Relaxed structures from a DFT study of interstitial H near the interface of SiO2 on Si0.75Ge0.25(001) strained to Si

They can include metastable forms and reference structures, such as a clean host or a free molecule. Learned potentials proposed many of the starting structures, and made any amorphous part.

A periodic cell (Ge20H7O69Si113, charge -1), relaxed in r2SCAN:
209
Lattice="10.8886 0 0 0 10.8886 0 0.5327 0.1803 30.2467" pbc="T T T"
O 2.894 8.14 0.145
O 8.309 2.734 0.269
H 2.116 2.792 0.46
Si 4.432 4.092 0.59
Si 1.669 7.118 0.567
Si 3.923 9.347 0.597
Si 1.337 1.579 0.751
Si 7.252 1.569 0.772
Si 7.466 7.456 0.751
Si 9.175 9.193 0.76
Si 9.409 3.813 0.864
Si 2.805 5.399 1.803
Si 2.746 0.061 1.902
Si 0.106 8.227 1.938
Si 5.571 8.249 1.934
Si 8.29 5.574 1.966
Si 5.674 2.769 2.058
Si 8.274 10.873 2.142
Si 10.856 2.655 2.265
Si 4.184 6.788 3.223
Si 4.165 1.4 3.288
Si 1.478 4.109 3.33
Si 1.453 9.573 3.325
Si 6.975 4.177 3.394
Si 9.699 6.839 3.362
Si 6.826 9.572 3.427
Si 9.56 1.301 3.576
Si 2.853 8.189 4.633
Si 2.853 2.772 4.695
Ge 5.502 5.469 4.731
Si 8.284 8.204 4.707
Ge 5.464 0.045 4.782
Si 8.267 2.79 4.808
Ge 0.12 5.445 4.767
Ge 0.106 10.829 4.84
Ge 1.501 1.408 6.144
Si 4.165 4.091 6.146
Ge 1.517 6.864 6.128
Ge 6.925 6.852 6.135
Si 4.129 9.509 6.135
Ge 6.886 1.428 6.181
Si 9.644 4.084 6.185
Si 9.59 9.491 6.193
Si 8.279 5.446 7.523
Si 2.844 5.46 7.531
Si 5.523 8.204 7.52
Si 10.983 8.17 7.536
Si 2.819 10.882 7.528
Si 8.263 10.901 7.54
Si 10.994 2.735 7.553
Si 5.513 2.775 7.555
Si 4.156 1.389 8.872
Si 9.613 1.38 8.912
Si 1.491 4.079 8.888
Si 6.925 4.094 8.899
Si 4.183 6.838 8.903
Si 9.629 6.803 8.882
Si 1.454 9.528 8.891
Si 6.893 9.544 8.89
Si 8.27 8.171 10.219
Si 2.854 2.746 10.27
Si 8.275 2.753 10.29
Ge 5.547 5.446 10.29
Ge 10.978 5.408 10.268
Si 2.828 8.206 10.271
Ge 5.5 10.916 10.266
Ge 10.967 10.868 10.296
Si 9.571 9.477 11.647
Ge 1.506 1.377 11.681
Ge 6.869 1.418 11.701
Si 4.195 4.07 11.693
Si 9.633 4.067 11.704
Ge 1.491 6.795 11.669
Ge 6.953 6.836 11.696
Si 4.143 9.571 11.681
Si 10.912 8.102 13.005
Si 5.532 8.238 12.997
Si 8.198 10.825 12.99
Si 11.012 2.719 13.051
Si 2.886 5.433 13.067
Si 8.31 5.432 13.096
Si 2.833 10.905 13.132
Si 5.513 2.78 13.161
Si 9.582 1.286 14.255
Si 1.394 9.429 14.312
Si 1.53 4.056 14.408
Si 4.245 6.885 14.37
Si 6.855 9.525 14.432
Si 6.954 4.131 14.503
Si 9.625 6.797 14.499
Si 4.161 1.415 14.56
Si 10.874 10.747 15.587
Si 8.348 2.646 15.707
Si 2.777 8.153 15.696
Ge 11.064 5.403 15.821
Ge 5.748 5.736 15.84
Si 8.25 8.214 15.805
Si 3.003 2.971 15.94
Ge 5.55 10.909 15.91
O 1.055 0.885 16.292
Si 10.056 3.605 16.988
Si 4.186 4.599 17.078
Si 1.79 6.569 17.119
Si 3.931 9.595 17.098
Si 9.397 9.749 17.099
Si 7.272 1.152 17.154
Si 0.795 1.994 17.445
O 2.299 2.62 17.442
Ge 6.925 7.163 17.501
O 3.006 5.603 17.646
O 8.346 10.898 17.651
H 3.003 10.516 17.813
O 4.995 3.972 18.343
H 9.631 3.972 18.351
O 1.083 7.213 18.435
O 9.969 8.959 18.42
O 6.774 1.999 18.456
Si 5.319 8.537 18.605
O 11.201 1.187 18.761
Si 6.292 3.399 19.111
O 7.524 4.463 19.146
O 9.572 6.407 19.186
Si 10.61 7.666 19.173
Si 7.992 6.013 19.391
O 5.913 9.836 19.436
O 4.756 7.501 19.756
Si 10.906 1.215 20.349
O 5.811 3.111 20.608
O 9.312 1.149 20.683
O 11.022 8.125 20.664
O 0.646 2.587 20.892
Si 5.62 10.392 20.937
O 4.633 0.775 20.989
O 7.74 6.302 20.98
O 0.688 10.759 20.972
O 3.229 2.937 21.238
Si 4.557 7.645 21.367
Si 4.691 2.325 21.465
O 7.024 10.868 21.542
O 1.584 4.948 21.604
Si 10.92 9.424 21.627
O 3.033 7.24 21.707
Si 8.575 0.242 21.825
Si 1.757 3.331 21.794
O 4.913 9.182 21.76
O 9.339 9.703 21.869
O 5.52 6.661 22.199
Si 7.011 6.082 22.425
Si 2.32 6.048 22.539
O 6.966 4.519 22.863
O 5.194 2.492 22.991
O 0.78 9.144 23.016
O 8.704 0.989 23.233
O 1.486 2.822 23.296
O 3.456 5.222 23.341
O 1.313 6.661 23.626
O 7.707 6.925 23.616
Si 6.185 3.466 23.836
H 1.892 3.245 24.061
Si 0.668 8.032 24.188
O 10.019 7.714 24.475
Si 8.122 1.208 24.723
O 7.177 2.527 24.684
O 5.311 4.33 24.884
Si 3.904 5.115 24.887
Si 8.598 7.168 24.954
O 7.269 10.771 25.159
O 4.08 6.582 25.522
O 1.403 8.543 25.502
O 2.721 4.244 25.572
O 9.386 1.498 25.654
O 8.749 5.753 25.739
O 7.985 8.313 25.927
O 5.489 8.825 25.92
H 2.95 10.502 25.88
Si 6.939 9.531 26.162
O 0.791 2.68 26.419
Si 4.58 7.668 26.626
Si 2.202 9.456 26.591
Si 10.195 2.152 26.901
Si 2.064 3.538 26.884
O 9.379 3.55 27.242
Si 9.017 5.125 27.219
O 3.295 8.413 27.259
O 3.212 2.606 27.529
O 5.371 4.158 27.603
O 1.171 10.117 27.609
O 5.451 6.832 27.721
O 6.968 10.138 27.669
O 5.473 1.435 27.88
O 1.698 4.717 27.921
O 10.249 5.98 27.874
O 10.312 1.031 28.01
O 7.665 5.371 28.076
Si 4.669 2.805 28.181
Si 6.075 5.452 28.306
Si 6.195 0.229 28.701
Si 0.613 5.521 28.801
Si 11.33 10.831 28.932
O 1.393 6.764 29.483
O 9.963 10.023 29.535
O 5.1 10.229 29.508
O 1.156 1.31 29.624
H 7.7 7.374 29.57
O 7.213 0.94 29.726
O 4.576 3.064 29.775
O 10.907 4.524 29.916
O 5.776 5.375 29.908
H 1.312 9.966 29.925

A periodic cell (Ge20H7O69Si113, charge -1), relaxed in r2SCAN:
209
Lattice="10.8886 0 0 0 10.8886 0 0.5327 0.1803 30.2467" pbc="T T T"
O 2.818 8.163 0.178
O 8.235 2.724 0.287
Si 1.251 1.257 0.589
Si 4.407 4.143 0.601
Si 1.662 7.081 0.641
Si 3.924 9.307 0.611
Si 7.458 7.418 0.742
Si 9.137 9.165 0.711
Si 7.203 1.548 0.791
Si 9.395 3.773 0.792
Si 2.79 0.047 1.913
Si 2.833 5.418 1.868
Si 8.315 5.545 1.934
Si 0.084 8.235 1.94
Si 5.58 8.217 1.935
Si 5.646 2.782 2.048
Si 10.923 2.593 2.099
Si 8.285 10.861 2.118
Si 4.173 1.408 3.294
Si 1.484 4.053 3.28
Si 4.217 6.786 3.263
Si 9.689 6.829 3.346
Si 1.462 9.57 3.32
Si 6.992 4.165 3.37
Si 6.841 9.557 3.409
Si 9.62 1.302 3.502
Si 2.867 8.187 4.634
Si 2.852 2.761 4.694
Ge 0.131 5.416 4.719
Ge 5.541 5.454 4.739
Si 8.289 8.193 4.702
Ge 5.484 0.037 4.765
Si 8.308 2.776 4.757
Ge 0.123 10.836 4.824
Ge 1.512 1.401 6.147
Ge 6.921 1.422 6.146
Si 4.182 4.082 6.133
Ge 1.529 6.837 6.099
Ge 6.945 6.846 6.142
Si 4.146 9.511 6.128
Si 9.658 4.075 6.16
Si 9.607 9.488 6.172
Si 11.007 2.737 7.543
Si 5.542 2.765 7.53
Si 8.304 5.438 7.514
Si 2.863 5.454 7.518
Si 5.539 8.204 7.515
Si 11.002 8.159 7.51
Si 2.84 10.881 7.525
Si 8.284 10.897 7.524
Si 4.185 1.389 8.859
Si 9.63 1.378 8.9
Si 1.511 4.078 8.879
Si 6.945 4.089 8.885
Si 4.199 6.837 8.893
Si 9.653 6.801 8.871
Si 1.473 9.517 8.874
Si 6.914 9.544 8.88
Si 8.295 8.172 10.208
Si 2.881 2.747 10.258
Si 8.294 2.752 10.28
Ge 5.569 5.446 10.277
Ge 11.004 5.412 10.261
Si 2.848 8.205 10.264
Ge 5.525 10.919 10.259
Ge 10.989 10.865 10.281
Si 9.595 9.479 11.639
Ge 1.531 1.376 11.666
Ge 6.892 1.42 11.696
Si 4.218 4.074 11.685
Si 9.654 4.069 11.692
Ge 1.514 6.798 11.666
Ge 6.976 6.838 11.685
Si 4.165 9.573 11.67
Si 11.037 2.722 13.038
Si 10.937 8.108 13.003
Si 5.558 8.245 12.987
Si 8.226 10.831 12.984
Si 2.912 5.437 13.061
Si 8.335 5.437 13.087
Si 2.858 10.91 13.124
Si 5.537 2.787 13.155
Si 9.611 1.293 14.251
Si 1.421 9.437 14.31
Si 1.552 4.06 14.399
Si 4.27 6.895 14.361
Si 6.883 9.533 14.425
Si 6.98 4.138 14.497
Si 9.648 6.802 14.495
Si 4.185 1.421 14.553
Si 10.901 10.754 15.589
Si 8.379 2.657 15.704
Si 2.809 8.166 15.695
Ge 11.091 5.41 15.816
Ge 5.775 5.751 15.827
Si 8.275 8.223 15.801
Si 3.021 2.975 15.933
Ge 5.58 10.921 15.904
O 1.078 0.885 16.308
Si 10.088 3.611 16.989
Si 4.21 4.609 17.056
Si 1.816 6.581 17.115
Si 3.964 9.611 17.098
Si 9.425 9.755 17.1
Si 7.303 1.165 17.153
O 2.326 2.627 17.438
Si 0.821 1.997 17.462
Ge 6.946 7.179 17.493
O 3.032 5.61 17.634
O 8.376 10.909 17.644
H 3.031 10.537 17.798
O 5.032 3.976 18.307
H 9.663 3.99 18.347
O 1.111 7.225 18.429
O 10.005 8.974 18.422
O 6.811 2.014 18.456
Si 5.355 8.562 18.61
O 0.342 1.201 18.784
Si 6.33 3.426 19.089
O 7.565 4.487 19.103
O 9.602 6.433 19.189
Si 10.649 7.686 19.185
Si 8.022 6.035 19.377
O 5.982 9.85 19.431
O 4.774 7.537 19.757
Si 10.956 1.228 20.382
O 5.845 3.183 20.589
O 9.364 1.167 20.738
O 11.077 8.144 20.669
O 4.701 0.829 20.918
O 0.705 2.608 20.896
Si 5.67 10.429 20.924
O 7.742 6.318 20.956
O 0.736 10.77 20.997
O 3.277 2.98 21.263
Si 4.745 2.363 21.442
Si 4.569 7.698 21.37
O 1.585 4.986 21.649
O 7.072 10.88 21.561
O 3.055 7.265 21.71
O 4.912 9.245 21.736
Si 10.979 9.428 21.662
Si 1.797 3.368 21.813
Si 8.627 0.234 21.861
O 9.389 9.695 21.876
O 5.553 6.745 22.208
Si 7.036 6.153 22.421
Si 2.356 6.082 22.574
O 6.961 4.603 22.894
O 5.305 2.467 22.951
O 0.836 9.153 23.047
O 8.774 0.934 23.295
O 1.519 2.834 23.306
O 3.51 5.199 23.294
O 7.785 7.024 23.554
O 1.43 6.721 23.716
Si 6.233 3.477 23.823
H 1.923 3.265 24.068
Si 0.762 8.099 24.289
O 10.101 7.734 24.523
O 7.301 2.603 24.645
Si 8.13 1.22 24.747
Si 3.943 5.086 24.845
O 5.285 4.2 24.901
Si 8.623 7.3 24.922
O 7.149 10.876 25.159
O 4.259 6.541 25.411
O 2.7 4.278 25.528
O 1.464 8.665 25.581
O 9.349 1.434 25.775
O 8.643 5.919 25.773
O 7.995 8.479 25.833
O 5.446 8.856 25.937
Si 6.869 9.6 26.135
O 0.774 2.681 26.442
Si 4.6 7.609 26.597
Si 2.053 3.578 26.84
Si 10.136 2.299 26.89
H 2.884 10.329 27.037
O 9.366 3.711 27.059
Si 1.921 9.197 27.113
Si 9 5.269 27.206
O 3.275 8.059 27.296
O 0.592 10.402 27.317
O 3.198 2.663 27.505
O 5.593 6.81 27.641
O 5.425 4.136 27.655
O 6.944 10.192 27.653
O 1.67 4.762 27.861
O 10.255 6.086 27.864
O 5.404 1.453 27.987
Si 4.624 2.843 28.222
O 7.718 5.361 28.181
H 1.288 8.463 28.232
O 10.117 1.473 28.285
Si 6.116 5.456 28.321
Si 6.149 0.215 28.719
Si 10.847 10.935 28.66
Si 0.58 5.507 28.775
O 9.823 9.883 29.411
O 5.09 10.17 29.518
H 7.685 7.383 29.558
O 10.791 4.406 29.744
O 1.361 6.597 29.657
O 7.182 0.887 29.763
O 4.417 3.161 29.807
O 0.986 0.356 29.912
H 2.359 2.449 29.945
O 5.763 5.412 29.922

A periodic cell (Ge20H7O69Si113, net moment 1 μB), relaxed in r2SCAN:
209
Lattice="10.8886 0 0 0 10.8886 0 0.5327 0.1803 30.2467" pbc="T T T"
O 2.814 8.197 0.146
O 8.33 2.701 0.246
Si 4.401 4.131 0.641
Si 1.658 7.102 0.597
Si 3.938 9.318 0.619
Si 1.298 1.291 0.717
Si 7.248 1.562 0.759
Si 9.444 3.77 0.838
Si 9.15 9.106 0.765
Si 7.483 7.37 0.885
Si 2.807 5.415 1.853
Si 5.567 8.193 1.947
Si 2.835 0.038 1.97
Si 5.683 2.773 2.048
Si 8.332 5.496 2.007
Si 0.102 8.199 1.972
Si 8.283 10.85 2.1
Si 0.048 2.602 2.182
Si 4.219 1.405 3.325
Si 1.5 4.067 3.324
Si 4.197 6.77 3.269
Si 1.476 9.554 3.344
Si 6.997 4.134 3.417
Si 9.708 6.805 3.385
Si 6.85 9.54 3.405
Si 9.611 1.273 3.522
Si 2.878 2.757 4.711
Si 2.87 8.173 4.661
Si 8.297 8.183 4.709
Si 8.314 2.746 4.793
Ge 0.15 5.409 4.77
Ge 5.532 5.444 4.751
Ge 0.125 10.817 4.842
Ge 5.512 10.912 4.788
Ge 1.541 6.834 6.14
Ge 6.946 6.838 6.148
Si 4.157 9.502 6.141
Ge 1.52 1.393 6.151
Ge 6.932 1.403 6.186
Si 4.19 4.075 6.161
Si 9.665 4.058 6.184
Si 9.609 9.472 6.191
Si 2.872 5.444 7.548
Si 8.304 5.428 7.524
Si 5.545 8.193 7.529
Si 11.003 8.151 7.535
Si 2.845 10.872 7.533
Si 11.017 2.723 7.56
Si 5.548 2.755 7.554
Si 8.295 10.88 7.551
Si 4.184 1.379 8.875
Si 9.639 1.367 8.919
Si 1.514 4.067 8.898
Si 6.949 4.082 8.903
Si 4.207 6.83 8.914
Si 9.651 6.789 8.885
Si 1.477 9.513 8.89
Si 6.916 9.531 8.899
Si 8.294 8.16 10.224
Si 2.882 2.737 10.275
Si 8.299 2.744 10.294
Ge 5.574 5.438 10.295
Ge 11.002 5.401 10.275
Si 2.849 8.199 10.277
Ge 5.524 10.908 10.272
Ge 10.995 10.858 10.3
Si 9.595 9.471 11.649
Ge 1.532 1.37 11.685
Ge 6.89 1.415 11.705
Si 4.218 4.067 11.697
Si 9.654 4.061 11.708
Ge 1.512 6.791 11.675
Ge 6.976 6.83 11.703
Si 4.163 9.566 11.685
Si 10.935 8.101 13.01
Si 5.554 8.235 13
Si 8.222 10.823 12.989
Si 11.037 2.717 13.053
Si 2.908 5.431 13.071
Si 8.334 5.429 13.101
Si 2.857 10.903 13.138
Si 5.536 2.781 13.165
Si 9.603 1.288 14.256
Si 1.416 9.429 14.318
Si 1.551 4.057 14.413
Si 4.264 6.886 14.374
Si 6.877 9.528 14.43
Si 6.975 4.134 14.508
Si 9.646 6.798 14.503
Si 4.183 1.419 14.563
Si 10.895 10.751 15.589
Si 8.372 2.651 15.708
Si 2.802 8.159 15.704
Ge 11.088 5.41 15.825
Ge 5.765 5.74 15.844
Si 8.27 8.221 15.803
Si 3.023 2.973 15.947
Ge 5.577 10.918 15.907
O 1.073 0.887 16.3
Si 10.077 3.614 16.988
Si 4.204 4.602 17.085
Si 1.812 6.576 17.128
Si 3.953 9.615 17.096
Si 9.416 9.756 17.098
Si 7.295 1.16 17.157
Si 0.811 2.002 17.447
O 2.318 2.622 17.449
Ge 6.933 7.185 17.494
O 3.025 5.606 17.655
O 8.367 10.904 17.655
H 3.023 10.54 17.801
O 5.012 3.976 18.351
H 9.652 3.978 18.352
O 1.106 7.22 18.446
O 9.992 8.97 18.421
O 6.797 2.007 18.461
Si 5.34 8.574 18.611
O 11.207 1.204 18.767
Si 6.318 3.411 19.109
O 7.546 4.478 19.133
O 9.589 6.419 19.181
Si 10.629 7.676 19.172
Si 8.006 6.032 19.362
O 5.937 9.868 19.453
O 4.758 7.544 19.76
Si 10.921 1.242 20.354
O 5.849 3.133 20.615
O 9.33 1.191 20.714
O 11.028 8.14 20.669
O 0.673 2.614 20.888
O 7.731 6.341 20.945
Si 5.634 10.431 20.949
O 4.644 0.814 21.005
O 0.695 10.782 20.979
O 3.259 2.996 21.24
Si 4.559 7.692 21.367
Si 4.715 2.366 21.467
O 1.585 4.984 21.626
Si 10.92 9.445 21.619
O 7.031 10.918 21.573
O 3.035 7.285 21.717
Si 8.589 0.273 21.839
Si 1.778 3.365 21.788
O 4.92 9.224 21.772
O 9.34 9.727 21.867
O 5.52 6.705 22.201
Si 7.015 6.13 22.388
Si 2.331 6.088 22.546
O 6.976 4.574 22.851
O 5.209 2.543 23.002
O 0.765 9.168 23.022
O 8.739 0.994 23.271
O 1.514 2.841 23.291
O 3.476 5.263 23.34
O 7.735 6.976 23.564
O 1.347 6.702 23.663
Si 6.201 3.529 23.826
H 1.964 3.254 24.036
Si 0.668 8.065 24.194
O 10.035 7.722 24.527
Si 8.082 1.244 24.718
O 7.224 2.613 24.672
O 5.336 4.385 24.895
Si 3.913 5.138 24.882
Si 8.568 7.242 24.923
O 7.135 10.863 25.115
O 2.738 4.224 25.539
O 1.38 8.627 25.512
O 4.032 6.59 25.567
O 9.31 1.444 25.753
O 8.649 5.857 25.779
O 7.93 8.442 25.806
O 5.409 8.858 25.934
Si 6.848 9.606 26.107
H 2.827 10.617 26.11
O 0.745 2.716 26.396
Si 4.537 7.683 26.653
Si 2.143 9.45 26.674
Si 2.031 3.585 26.846
Si 10.14 2.254 26.872
O 9.328 3.626 27.204
Si 8.951 5.209 27.234
O 3.245 8.415 27.305
O 3.12 2.637 27.567
O 6.908 10.227 27.61
O 5.293 4.183 27.656
O 5.424 6.864 27.749
O 1.646 4.796 27.833
O 1.068 9.964 27.775
O 10.2 6.029 27.895
O 5.368 1.475 27.977
O 10.341 1.21 28.105
O 7.614 5.38 28.126
H 8.622 8.225 28.211
Si 4.567 2.85 28.25
Si 6.021 5.474 28.343
H 8.057 7.815 28.457
Si 6.15 0.252 28.709
Si 0.58 5.544 28.786
Si 11.024 10.794 28.804
O 9.922 9.782 29.441
O 1.37 6.752 29.512
O 5.107 10.202 29.524
O 7.223 0.939 29.696
O 4.419 3.147 29.837
O 10.901 4.475 29.848
O 5.736 5.409 29.944
H 2.358 2.441 30.001
O 0.991 0.37 30.086

A periodic cell (Ge20H7O69Si113, net moment 1 μB), relaxed in r2SCAN:
209
Lattice="10.8886 0 0 0 10.8886 0 0.5327 0.1803 30.2467" pbc="T T T"
O 8.346 2.703 0.24
O 2.843 8.198 0.159
Si 9.213 8.695 0.467
Si 4.428 4.077 0.627
Si 1.701 7.089 0.594
Si 1.254 1.294 0.709
Si 7.306 1.527 0.745
Si 3.929 9.342 0.652
Si 9.432 3.798 0.836
Si 7.288 7.34 0.793
Si 2.842 5.395 1.86
Si 2.806 0.062 1.969
Si 8.278 5.524 1.958
Si 0.129 8.204 1.976
Si 5.517 8.23 2.009
Si 5.713 2.73 2.058
Si 8.352 10.798 2.071
Si 10.915 2.62 2.184
Si 4.217 1.4 3.325
Si 1.503 4.065 3.318
Si 4.175 6.775 3.298
Si 9.685 6.812 3.343
Si 6.992 4.146 3.404
Si 1.463 9.573 3.355
Si 6.881 9.559 3.397
Si 9.585 1.28 3.513
Si 2.878 2.761 4.716
Ge 0.132 5.415 4.742
Si 2.848 8.177 4.679
Si 8.304 8.186 4.709
Si 8.302 2.764 4.797
Ge 5.529 5.447 4.756
Ge 0.11 10.84 4.846
Ge 5.522 10.915 4.785
Ge 1.509 6.837 6.137
Ge 6.948 6.842 6.147
Si 4.161 9.504 6.139
Ge 1.518 1.401 6.156
Ge 6.923 1.417 6.186
Si 4.184 4.082 6.165
Si 9.664 4.069 6.181
Si 9.605 9.484 6.193
Si 8.303 5.436 7.528
Si 2.857 5.453 7.544
Si 5.543 8.196 7.53
Si 10.992 8.161 7.543
Si 2.846 10.878 7.532
Si 11.014 2.734 7.562
Si 5.54 2.764 7.562
Si 8.286 10.89 7.552
Si 4.178 1.385 8.88
Si 9.635 1.376 8.919
Si 1.509 4.075 8.902
Si 6.947 4.09 8.905
Si 4.199 6.835 8.911
Si 9.643 6.798 8.893
Si 1.477 9.519 8.89
Si 6.91 9.539 8.901
Si 8.287 8.168 10.23
Si 2.876 2.744 10.279
Si 8.296 2.751 10.298
Ge 5.567 5.444 10.296
Ge 10.998 5.41 10.28
Si 2.847 8.205 10.28
Ge 5.519 10.915 10.277
Ge 10.992 10.866 10.299
Ge 1.526 1.377 11.688
Ge 6.886 1.422 11.709
Si 4.214 4.074 11.7
Si 9.651 4.069 11.712
Ge 1.51 6.798 11.68
Ge 6.968 6.837 11.706
Si 9.591 9.479 11.651
Si 4.16 9.572 11.69
Si 10.931 8.11 13.013
Si 5.55 8.242 13.006
Si 8.219 10.83 12.993
Si 11.033 2.724 13.058
Si 2.906 5.438 13.076
Si 8.328 5.437 13.104
Si 2.852 10.91 13.142
Si 5.532 2.788 13.169
Si 9.599 1.294 14.259
Si 1.413 9.436 14.322
Si 1.55 4.063 14.417
Si 4.262 6.892 14.38
Si 6.874 9.534 14.436
Si 6.971 4.141 14.512
Si 9.642 6.806 14.506
Si 4.179 1.426 14.568
Si 10.891 10.758 15.594
Si 8.368 2.657 15.71
Si 2.799 8.165 15.707
Ge 11.085 5.418 15.826
Si 8.268 8.227 15.811
Ge 5.764 5.747 15.852
Ge 5.574 10.924 15.913
Si 3.02 2.98 15.954
O 1.068 0.898 16.3
Si 10.071 3.624 16.99
Si 4.203 4.609 17.093
Si 1.809 6.583 17.13
Si 3.949 9.619 17.101
Si 9.414 9.764 17.105
Si 7.293 1.169 17.161
Si 0.804 2.011 17.449
O 2.312 2.629 17.454
Ge 6.934 7.191 17.506
O 3.022 5.612 17.659
O 8.363 10.912 17.66
H 3.018 10.545 17.805
O 5.012 3.986 18.361
H 9.644 3.991 18.352
O 1.103 7.228 18.447
O 9.99 8.979 18.427
O 6.798 2.02 18.463
Si 5.335 8.577 18.618
O 11.192 1.211 18.764
Si 6.317 3.42 19.118
O 7.545 4.488 19.15
O 9.59 6.43 19.195
Si 10.63 7.686 19.179
Si 8.008 6.041 19.382
O 5.926 9.874 19.458
O 4.757 7.545 19.766
Si 10.919 1.253 20.354
O 5.85 3.132 20.622
O 9.331 1.199 20.727
O 11.04 8.153 20.672
O 0.673 2.628 20.877
O 4.646 0.814 21.025
O 7.741 6.348 20.968
Si 5.635 10.43 20.959
O 0.703 10.797 20.976
O 3.258 3.001 21.235
Si 4.561 7.688 21.374
Si 4.713 2.37 21.474
O 1.582 4.993 21.627
Si 10.937 9.459 21.622
O 7.039 10.909 21.573
O 3.034 7.291 21.725
Si 8.593 0.273 21.848
Si 1.778 3.373 21.782
O 4.93 9.218 21.782
O 9.357 9.734 21.877
O 5.518 6.69 22.202
Si 7.016 6.13 22.407
Si 2.324 6.095 22.551
O 6.996 4.57 22.867
O 5.202 2.558 23.009
O 0.797 9.187 23.019
O 8.727 0.987 23.283
O 1.511 2.841 23.281
O 3.469 5.265 23.34
O 7.708 6.99 23.593
O 1.337 6.712 23.665
Si 6.206 3.528 23.837
H 1.963 3.244 24.03
Si 0.668 8.084 24.191
O 10.017 7.779 24.483
Si 8.078 1.223 24.736
O 7.2 2.583 24.689
O 5.349 4.407 24.894
Si 3.917 5.143 24.878
Si 8.584 7.243 24.93
O 7.169 10.818 25.151
O 2.757 4.213 25.535
O 1.362 8.629 25.525
O 4.018 6.597 25.559
O 8.732 5.838 25.737
O 9.309 1.442 25.76
O 7.95 8.383 25.899
O 5.428 8.835 25.958
H 2.803 10.623 26.123
Si 6.872 9.567 26.151
O 0.762 2.699 26.339
Si 4.528 7.672 26.661
Si 2.127 9.451 26.69
Si 2.035 3.565 26.826
Si 10.164 2.262 26.852
O 9.37 3.638 27.196
Si 8.985 5.216 27.212
O 3.242 8.42 27.307
O 3.116 2.614 27.557
O 5.303 4.14 27.646
O 6.924 10.182 27.655
O 1.619 4.762 27.812
O 5.386 6.824 27.758
O 1.059 9.956 27.802
O 10.212 6.05 27.899
O 5.36 1.435 27.96
O 7.613 5.381 28.048
O 10.38 1.252 28.101
Si 4.566 2.813 28.239
Si 6.027 5.441 28.319
Si 6.16 0.239 28.72
Si 0.598 5.55 28.782
Si 10.995 10.809 28.802
O 9.811 9.87 29.38
O 1.489 6.706 29.484
H 7.505 7.286 29.614
O 5.127 10.209 29.567
O 7.229 0.969 29.677
O 4.413 3.104 29.83
O 10.907 4.507 29.863
O 5.769 5.34 29.926
H 2.315 2.427 29.976
O 0.956 0.346 30.107
H 10.179 7.567 30.063
